Relaxed structures from a DFT study of the aqueous equilibrium [Sr(NH3)(H2O)8]²⁺ ⇌ [Sr(NH3)(OH)(H2O)5]⁺ + 2 H2O + H⁺

They can include metastable forms and fragments. Learned potentials proposed many of the starting structures.

A dissolved species (17 H, 1 N, 7 O and 1 Sr atoms, charge +2, singlet), relaxed in B3LYP-D4 in a continuum of water:
26
pbc="F F F"
Sr 0.012 -0.033 0.049
N -1.502 0.974 -1.959
H -1.762 1.951 -1.802
H -1.026 0.95 -2.864
H -2.382 0.468 -2.093
O 0.363 0.15 2.669
O 2.356 -1.084 0.584
O 0.121 -1.97 -1.731
O -2.264 0.757 1.097
O -1.065 -2.216 1.008
O 0.523 2.473 0.572
O 1.756 0.748 -1.767
H 0.962 0.83 3.013
H 0.571 -0.645 3.184
H 2.849 -1.604 -0.069
H 2.542 -1.511 1.435
H -0.603 -2.605 -1.845
H 0.44 -1.791 -2.628
H -3.115 0.743 0.634
H -2.48 0.595 2.028
H -0.665 -3.093 0.905
H -1.511 -2.242 1.868
H 1.314 2.929 0.244
H 0.302 2.914 1.406
H 2.697 0.843 -1.553
H 1.567 1.471 -2.384

A dissolved species (19 H, 1 N, 8 O and 1 Sr atoms, charge +2, singlet), relaxed in B3LYP-D4 in a continuum of water:
29
pbc="F F F"
Sr 0.119 0.054 -0.029
N -1.615 -0.706 1.926
H -1.433 -0.28 2.839
H -2.584 -0.473 1.695
H -1.598 -1.717 2.079
O 0.872 -2.458 0.355
O -1.632 -1.809 -1.163
O 2.739 -0.242 -0.557
O 1.067 2.279 -1.143
O 1.62 0.26 2.151
O 0.43 -0.661 -2.609
O -0.604 2.259 1.32
O -2.028 1.141 -1.15
H 1.781 -2.633 0.643
H 0.327 -3.087 0.851
H -2.579 -1.609 -1.208
H -1.584 -2.739 -0.896
H 2.995 -0.28 -1.491
H 3.375 0.369 -0.153
H 0.468 3.002 -1.386
H 1.685 2.208 -1.886
H 2.279 -0.418 2.363
H 1.205 0.478 3
H 0.339 -0.019 -3.329
H -0.388 -1.191 -2.627
H -0.011 3.026 1.278
H -0.852 2.193 2.255
H -2.24 0.957 -2.078
H -2.153 2.097 -1.051

A dissolved species (15 H, 1 N, 6 O and 1 Sr atoms, charge +2, singlet), relaxed in B3LYP-D4 in a continuum of water:
23
pbc="F F F"
Sr 0.019 0.01 -0.003
N -2.119 -1.261 1.025
H -2.981 -0.715 0.95
H -2.012 -1.48 2.02
H -2.312 -2.153 0.562
O 0.937 -2.23 0.884
O 2.268 0.728 1.046
O -1.627 -0.229 -1.974
O 1.603 -0.579 -1.953
O 0.314 2.331 -1.095
O -0.869 1.595 1.82
H -2.283 -0.938 -2.064
H 0.543 -2.744 1.606
H -1.759 1.583 2.204
H 0.869 2.531 -1.865
H 2.736 1.557 0.865
H 1.374 -0.907 -2.836
H -0.507 2.468 2.04
H 2.888 0.189 1.561
H -1.452 0.072 -2.879
H -0.068 3.179 -0.824
H 2.57 -0.505 -1.947
H 1.868 -2.5 0.857

A dissolved species (13 H, 1 N, 5 O and 1 Sr atoms, charge +2, singlet), relaxed in B3LYP-D4 in a continuum of water:
20
pbc="F F F"
Sr -0.019 0.077 -0.114
N 0.383 -1.247 2.163
H 0.53 -0.628 2.965
H 1.204 -1.859 2.129
H -0.405 -1.85 2.416
O -0.532 -2.203 -1.105
O -2.47 0.481 0.431
O -0.49 1.24 -2.334
O 0.598 2.217 1.105
O 2.404 -0.105 -0.863
H -2.851 1.282 0.824
H 3.099 0.563 -0.752
H 0.805 2.306 2.049
H -1.349 1.546 -2.664
H -0.797 -2.413 -2.014
H 2.787 -0.784 -1.439
H 0.707 3.106 0.732
H -3.228 -0.066 0.173
H 0.135 1.392 -3.06
H -0.511 -3.054 -0.64

A dissolved species (15 H, 1 N, 6 O and 1 Sr atoms, charge +2, singlet), relaxed in B3LYP-D4 in a continuum of water:
23
pbc="F F F"
Sr 0.022 0.069 -0.024
N -2.039 -1.15 1.199
H -2.9 -0.597 1.18
H -1.853 -1.342 2.187
H -2.274 -2.053 0.779
O 0.831 -2.345 0.418
O 2.088 0.523 1.449
O -1.561 -0.396 -1.989
O 1.726 -0.344 -1.949
O 0.351 2.38 -1.129
O -0.984 1.853 1.556
H -2.342 -0.971 -1.979
H 0.524 -2.905 1.148
H -1.422 1.641 2.395
H 0.766 2.527 -1.992
H 2.398 1.406 1.703
H 1.603 -1.037 -2.616
H -0.622 2.744 1.678
H 2.876 -0.041 1.477
H -1.419 -0.168 -2.92
H -0.167 3.181 -0.953
H 2.686 -0.297 -1.812
H 1.714 -2.679 0.196

A dissolved species with 12 outer waters (41 H, 1 N, 19 O and 1 Sr atoms, charge +2, singlet), relaxed in B3LYP-D4 in a continuum of water:
62
pbc="F F F"
Sr -0.452 -0.29 -0.303
N -2.14 0.158 -2.383
H -1.638 0.56 -3.178
H -2.536 -0.725 -2.714
H -2.931 0.779 -2.203
O -0.026 -0.016 2.397
O 2.095 -0.786 0.146
O -0.09 -2.224 -2.03
O -2.788 0.576 0.717
O -1.223 -2.544 0.901
O -0.075 2.301 0.328
O 1.032 0.888 -2.218
H 0.836 0.36 2.688
H -0.067 -0.89 2.839
H 2.656 -1.232 -0.537
H 2.357 -1.195 1.002
H 0.001 -3.141 -1.695
H 0.595 -2.092 -2.716
H -3.276 1.191 0.114
H -2.588 1.123 1.507
H -0.771 -2.674 1.763
H -2.187 -2.458 1.107
H 0.899 2.39 0.428
H -0.463 2.481 1.208
H 1.781 1.375 -1.84
H 0.55 1.548 -2.784
O 2.46 0.953 3.177
H 2.676 1.454 2.356
H 2.565 1.568 3.918
O 0.284 -2.659 3.221
H 0.145 -3.036 4.102
H 1.252 -2.482 3.135
O -0.325 -4.62 -0.658
H 0.464 -4.978 -0.225
H -0.699 -3.971 -0.013
O -1.614 2.115 2.714
H -1.064 1.307 2.866
H -1.82 2.484 3.585
O 2.663 1.867 0.613
H 2.601 0.918 0.336
H 3.446 2.23 0.173
O -3.956 2.39 -0.977
H -3.168 2.961 -1.15
H -4.611 2.97 -0.561
O -1.575 3.685 -1.464
H -0.973 3.268 -0.794
H -1.515 4.64 -1.315
O 3.618 -2.049 -1.741
H 4.499 -1.657 -1.83
H 3.131 -1.783 -2.558
O 1.908 -1.219 -3.691
H 1.628 -0.36 -3.284
H 2.002 -1.063 -4.642
O 2.795 -1.726 2.684
H 2.837 -0.805 3.031
H 3.666 -2.119 2.848
O -3.86 -1.891 1.23
H -3.604 -0.944 1.105
H -4.245 -1.939 2.117
O -0.411 2.623 -3.702
H 0.107 3.286 -4.182
H -0.858 3.117 -2.971

A dissolved species with 12 outer waters (43 H, 1 N, 20 O and 1 Sr atoms, charge +2, singlet), relaxed in B3LYP-D4 in a continuum of water:
65
pbc="F F F"
Sr -0.438 -0.856 0.062
N -2.186 -2.247 1.621
H -2.048 -2.076 2.62
H -3.157 -1.995 1.423
H -2.119 -3.258 1.49
O 0.641 -3.374 0.736
O -1.722 -2.8 -1.489
O 2.266 -1.418 -0.225
O 0.774 1.478 -0.506
O 0.777 -0.458 2.397
O 0.172 -1.33 -2.642
O -1.896 0.839 1.507
O -2.206 0.437 -1.505
H 1.489 -3.01 0.409
H 0.7 -3.362 1.72
H -2.67 -2.558 -1.581
H -1.671 -3.712 -1.123
H 2.657 -1.241 -1.105
H 2.836 -0.966 0.434
H 1.544 1.731 0.052
H 1.114 1.55 -1.429
H 1.75 -0.332 2.316
H 0.454 0.321 2.905
H -0.243 -0.634 -3.198
H -0.501 -2.039 -2.545
H -2.371 1.562 1.05
H -1.45 1.254 2.275
H -1.818 0.678 -2.374
H -2.557 1.279 -1.135
O -1.134 -5.181 -0.234
H -0.738 -5.875 -0.782
H -0.375 -4.654 0.115
O 1.736 1.644 -3.093
H 2.275 0.818 -3.156
H 2.315 2.374 -3.358
O -0.51 3.852 -0.063
H -0.068 2.996 -0.307
H -0.224 4.493 -0.732
O 0.582 -2.969 3.459
H 1.38 -3.164 3.973
H 0.652 -2.011 3.223
O -4.15 -1.498 -1.643
H -4.619 -1.474 -2.49
H -3.545 -0.716 -1.657
O 2.833 2.481 1.103
H 3.456 3.055 0.632
H 2.243 3.085 1.618
O -0.801 0.971 -3.837
H 0.098 1.361 -3.719
H -1.032 1.077 -4.772
O 2.786 -0.882 -2.93
H 1.865 -1.24 -2.983
H 3.312 -1.375 -3.576
O 0.863 3.942 2.306
H 0.964 4.82 2.706
H 0.32 4.069 1.487
O -2.982 2.744 -0.212
H -3.764 3.314 -0.238
H -2.188 3.334 -0.205
O -0.285 1.804 3.552
H 0.129 2.64 3.222
H -0.519 1.956 4.479
O 3.437 -0.033 1.854
H 3.368 0.934 1.662
H 4.202 -0.154 2.437

A dissolved species (16 H, 1 N, 7 O and 1 Sr atoms, charge +1, singlet), relaxed in B3LYP-D4 in a continuum of water:
25
pbc="F F F"
Sr 0.048 0.123 -0.085
N -1.585 -1.938 0.506
H -2.464 -1.641 0.938
H -1.161 -2.602 1.16
H -1.848 -2.483 -0.319
O 0.527 -0.174 2.659
O 0.463 2.312 -1.482
O 0.781 -0.632 -2.46
O -1.078 2.037 1.264
O 1.884 -1.987 0.067
O -2.153 0.53 -1.473
O 2.346 0.4 0.923
H -3.029 0.208 -1.21
H 2.327 -1.167 0.451
H 0.652 -1.066 3.013
H -1.758 2.644 0.937
H 1.225 -1.476 -2.632
H 3.133 0.959 0.94
H 1.137 2.337 -2.179
H 1.402 0.068 2.221
H -2.319 1.373 -1.923
H 0.518 3.179 -1.051
H 1.811 -2.611 0.805
H -1.203 2.003 2.225
H 0.341 -0.398 -3.292

A dissolved species (14 H, 1 N, 6 O and 1 Sr atoms, charge +1, singlet), relaxed in B3LYP-D4 in a continuum of water:
22
pbc="F F F"
Sr 0.397 0.023 0.177
N -1.209 -1.666 1.577
H -1.297 -1.396 2.56
H -0.874 -2.633 1.579
H -2.162 -1.699 1.206
O 2.19 -0.37 1.645
O 1.005 2.569 -0.154
O 0.582 -2.278 -1.08
O 1.736 0.35 -2.058
O -1.645 0.397 -1.448
O -1.161 1.533 1.648
H 0.679 -2.347 -2.042
H 2.927 -0.531 2.246
H -1.969 1.242 2.096
H -1.774 -0.102 -2.269
H 1.848 2.829 -0.557
H 1.853 -0.335 -2.735
H -1.262 2.491 1.54
H 0.861 3.213 0.557
H 0.061 -3.055 -0.824
H -2.54 0.575 -1.12
H 1.755 1.189 -2.543

A dissolved species with 12 outer waters (40 H, 1 N, 19 O and 1 Sr atoms, charge +1, singlet), relaxed in B3LYP-D4 in a continuum of water:
61
pbc="F F F"
Sr 0.451 -0.049 -0.365
N -0.695 -2.476 -0.044
H -1.188 -2.598 0.843
H 0.004 -3.219 -0.084
H -1.373 -2.674 -0.783
O 1.361 -0.72 2.124
O 1.054 2.094 -1.681
O 0.003 -0.599 -2.944
O -0.689 1.505 1.438
O 2.439 -1.905 -0.898
O -2.208 0.194 -0.873
O 2.957 0.343 0.339
H -2.666 0.081 -0.016
H 2.862 -1.148 -0.39
H 1.321 -1.655 2.423
H -1.017 2.378 1.111
H 0.747 -1.126 -3.324
H 3.798 0.606 -0.06
H 0.516 2.289 -2.474
H 2.246 -0.538 1.729
H -2.454 1.087 -1.209
H 1.141 2.938 -1.176
H 2.411 -2.687 -0.298
H -0.191 1.675 2.268
H -0.811 -1.147 -3.03
O -2.499 -1.751 -2.758
H -2.564 -1.043 -2.071
H -3.126 -1.497 -3.452
O -2.525 2.683 -1.998
H -3.369 2.961 -2.385
H -1.926 2.477 -2.758
O 2.201 -2.097 -3.579
H 2.426 -2.059 -2.614
H 2.928 -1.645 -4.032
O -2.766 -0.185 1.885
H -3.504 0.235 2.353
H -2.039 0.49 1.87
O -0.693 1.874 -3.837
H -0.611 2.034 -4.788
H -0.448 0.927 -3.68
O 0.723 -3.273 2.923
H -0.241 -3.051 2.978
H 0.977 -3.582 3.806
O -1.522 3.835 0.282
H -1.919 3.517 -0.566
H -2.185 4.41 0.692
O 0.94 1.456 3.654
H 1.117 0.548 3.299
H 0.673 1.35 4.579
O 2.64 2.634 1.689
H 2.131 2.39 2.486
H 2.749 1.765 1.192
O 2.286 -4.096 0.794
H 1.907 -4.878 0.366
H 1.67 -3.883 1.533
O 1.243 4.261 -0.012
H 0.287 4.217 0.201
H 1.7 3.707 0.672
O -1.898 -2.516 3.097
H -2.565 -3.183 2.879
H -2.217 -1.68 2.675

A dissolved species with 12 outer waters (38 H, 1 N, 18 O and 1 Sr atoms, charge +1, singlet), relaxed in B3LYP-D4 in a continuum of water:
58
pbc="F F F"
Sr 0.812 -0.228 0.716
N 0.337 -2.072 2.656
H 0.616 -1.741 3.582
H 0.805 -2.97 2.519
H -0.665 -2.276 2.716
O 3.109 0.016 1.597
O 1.029 2.393 0.328
O 0.71 -2.626 -0.353
O 1.662 -0.033 -1.81
O -1.516 0.189 -0.506
O -0.483 0.951 2.688
H 0.707 -2.611 -1.332
H 3.537 -0.755 1.996
H -1.448 0.963 2.52
H -1.801 -0.505 -1.153
H 1.85 2.699 -0.136
H 1.266 -0.726 -2.381
H -0.203 1.874 2.859
H 1.004 2.874 1.187
H -0.149 -3.048 -0.119
H -1.467 1.041 -0.996
H 1.559 0.806 -2.314
O 4.248 0.531 -0.721
H 3.888 0.336 0.206
H 3.545 0.168 -1.296
O -2.173 -1.929 -2.081
H -2.186 -2.586 -1.345
H -3.05 -1.98 -2.527
O -4.592 -1.991 -3.404
H -5.28 -1.476 -2.953
H -4.97 -2.882 -3.48
O 3.233 3.064 -1.153
H 2.712 2.927 -1.972
H 3.696 2.201 -1.009
O 0.337 -2.1 -3.082
H -0.635 -2.074 -2.894
H 0.459 -2.647 -3.871
O 1.327 2.398 -3.127
H 0.445 2.615 -2.743
H 1.227 2.438 -4.089
O 3.254 1.937 3.321
H 4.058 2.437 3.12
H 3.224 1.175 2.632
O -1.865 -3.533 0.14
H -2.088 -4.476 0.169
H -2.263 -3.131 0.956
O -0.892 2.688 -1.536
H -0.251 2.729 -0.777
H -1.454 3.473 -1.459
O -3.025 0.336 1.727
H -3.869 0.801 1.628
H -2.601 0.33 0.828
O 0.985 3.294 2.91
H 0.989 4.186 3.284
H 1.865 2.878 3.137
O -2.853 -2.322 2.362
H -3.705 -2.667 2.669
H -3.011 -1.365 2.169
